Relaxed structures: P63/mmc WS2(0001) on P4/nmm SnO(001)

5 cells of WS2(0001) on 3 of SnO(001), with [1-100] along [110]; the film is strained by +1.7% and −2.1% in the plane and +0.7% along its normal. The learned potential PET-MAD placed the film on the substrate, for up to three pairs of terminations. DFT then relaxed up to 6 Å on each side of the interface, with the rest of the substrate held and the rest of the film rigid, and the same atoms of each slab alone.

The interface (30 O, 40 S, 30 Sn and 20 W atoms), relaxed in r2SCAN+rVV10:
120
Lattice="3.7972 3.7972 0 -7.5945 3.7972 0 0 0 60.48" pbc="T T F"
Sn -3.802 1.901 6.864
Sn -0.005 1.901 6.864
Sn -3.802 5.698 6.864
O -0.006 0.003 8.026
O -1.905 1.902 8.027
O 1.893 1.902 8.027
O -3.803 3.801 8.026
O -0.006 3.801 8.026
O -1.905 5.699 8.027
Sn -5.7 3.8 9.179
Sn -1.903 3.8 9.179
Sn 1.894 3.8 9.179
Sn -3.797 1.899 11.77
Sn 0 1.899 11.77
Sn -3.797 5.696 11.77
O 0 0 12.922
O -1.899 1.899 12.922
O 1.899 1.899 12.922
O -3.797 3.797 12.922
O 0 3.797 12.922
O -1.899 5.696 12.922
Sn -5.696 3.797 14.073
Sn -1.899 3.797 14.073
Sn 1.899 3.797 14.073
Sn -3.797 1.899 16.541
Sn 0 1.899 16.541
Sn -3.797 5.696 16.541
O 0 0 17.692
O -1.899 1.899 17.692
O 1.899 1.899 17.692
O -3.797 3.797 17.692
O 0 3.797 17.692
O -1.899 5.696 17.692
Sn -5.696 3.797 18.844
Sn -1.899 3.797 18.844
Sn 1.899 3.797 18.844
Sn -3.797 1.899 21.311
Sn 0 1.899 21.311
Sn -3.797 5.696 21.311
O 0 0 22.463
O -1.899 1.899 22.463
O 1.899 1.899 22.463
O -3.797 3.797 22.463
O 0 3.797 22.463
O -1.899 5.696 22.463
Sn -5.696 3.797 23.615
Sn -1.899 3.797 23.615
Sn 1.899 3.797 23.615
Sn -3.794 1.901 26.119
Sn 0.007 1.901 26.12
Sn -3.818 5.673 26.122
O 3.782 3.781 27.247
O -1.915 5.675 27.249
O -1.88 1.919 27.265
O -3.814 3.778 27.294
O 0.021 3.815 27.269
O -5.71 5.679 27.297
Sn -5.721 3.768 28.426
Sn -1.89 3.799 28.426
Sn 1.905 3.807 28.426
S -0.191 0.126 31.929
S -2.475 2.4 31.925
S 0.561 3.161 31.925
S -4.743 4.69 31.934
S -1.713 5.447 31.929
W 1.082 1.402 33.495
W -4.234 2.921 33.495
W -1.2 3.679 33.491
W 1.839 4.437 33.491
W -3.473 5.961 33.5
S -0.195 0.13 35.06
S -2.472 2.402 35.057
S 0.563 3.164 35.057
S -4.749 4.684 35.062
S -1.709 5.442 35.06
S -0.753 1.838 38.259
S 2.285 2.597 38.259
S -6.069 3.357 38.259
S -3.031 4.116 38.259
S 0.007 4.875 38.259
W 1.012 1.324 39.824
W -4.304 2.843 39.824
W -1.266 3.602 39.824
W 1.772 4.362 39.824
W -3.544 5.88 39.824
S -0.754 1.838 41.39
S 2.284 2.597 41.39
S -6.07 3.357 41.39
S -3.032 4.116 41.39
S 0.006 4.876 41.39
S 1.016 1.327 44.517
S -4.301 2.846 44.517
S -1.263 3.605 44.517
S 1.775 4.365 44.517
S -3.541 5.883 44.517
W -0.749 1.841 46.08
W 2.288 2.6 46.08
W -6.066 3.36 46.08
W -3.028 4.119 46.08
W 0.01 4.879 46.08
S 1.017 1.327 47.644
S -4.299 2.846 47.644
S -1.262 3.605 47.644
S 1.776 4.365 47.644
S -3.54 5.883 47.644
S -0.745 1.846 50.693
S 2.293 2.606 50.693
S -6.061 3.365 50.693
S -3.023 4.125 50.693
S 0.014 4.884 50.693
W 1.019 1.33 52.257
W -4.297 2.849 52.257
W -1.259 3.609 52.257
W 1.779 4.368 52.257
W -3.538 5.887 52.257
S -0.746 1.844 53.822
S 2.292 2.603 53.822
S -6.062 3.363 53.822
S -3.024 4.122 53.822
S 0.013 4.882 53.822

The strained slab of P63/mmc WS2(0001) alone (40 S and 20 W atoms), relaxed in r2SCAN+rVV10:
60
Lattice="3.7972 3.7972 0 -7.5945 3.7972 0 0 0 35.84" pbc="T T F"
S -0.208 0.112 6.958
S -2.487 2.39 6.958
S 0.552 3.149 6.958
S -4.765 4.668 6.958
S -1.727 5.428 6.958
W 1.066 1.386 8.523
W -4.25 2.905 8.523
W -1.212 3.664 8.522
W 1.826 4.424 8.523
W -3.491 5.943 8.522
S -0.208 0.111 10.086
S -2.486 2.39 10.086
S 0.551 3.149 10.086
S -4.765 4.669 10.086
S -1.728 5.427 10.086
S -0.743 1.85 13.203
S 2.294 2.61 13.203
S -6.06 3.369 13.203
S -3.022 4.129 13.203
S 0.016 4.888 13.203
W 1.022 1.336 14.768
W -4.294 2.855 14.768
W -1.257 3.615 14.768
W 1.781 4.374 14.768
W -3.535 5.893 14.768
S -0.745 1.85 16.334
S 2.293 2.61 16.334
S -6.061 3.369 16.334
S -3.023 4.129 16.334
S 0.015 4.888 16.334
S 1.025 1.339 19.46
S -4.291 2.858 19.46
S -1.254 3.618 19.46
S 1.784 4.377 19.46
S -3.532 5.896 19.46
W -0.74 1.854 21.024
W 2.298 2.613 21.024
W -6.056 3.373 21.024
W -3.018 4.132 21.024
W 0.019 4.891 21.024
S 1.026 1.339 22.587
S -4.29 2.858 22.587
S -1.252 3.618 22.587
S 1.786 4.377 22.587
S -3.531 5.896 22.587
S -0.736 1.859 25.637
S 2.302 2.618 25.637
S -6.052 3.378 25.637
S -3.014 4.137 25.637
S 0.024 4.897 25.637
W 1.028 1.343 27.201
W -4.288 2.862 27.201
W -1.25 3.621 27.201
W 1.788 4.381 27.201
W -3.528 5.899 27.201
S -0.737 1.857 28.766
S 2.301 2.616 28.766
S -6.053 3.375 28.766
S -3.015 4.135 28.766
S 0.023 4.894 28.766
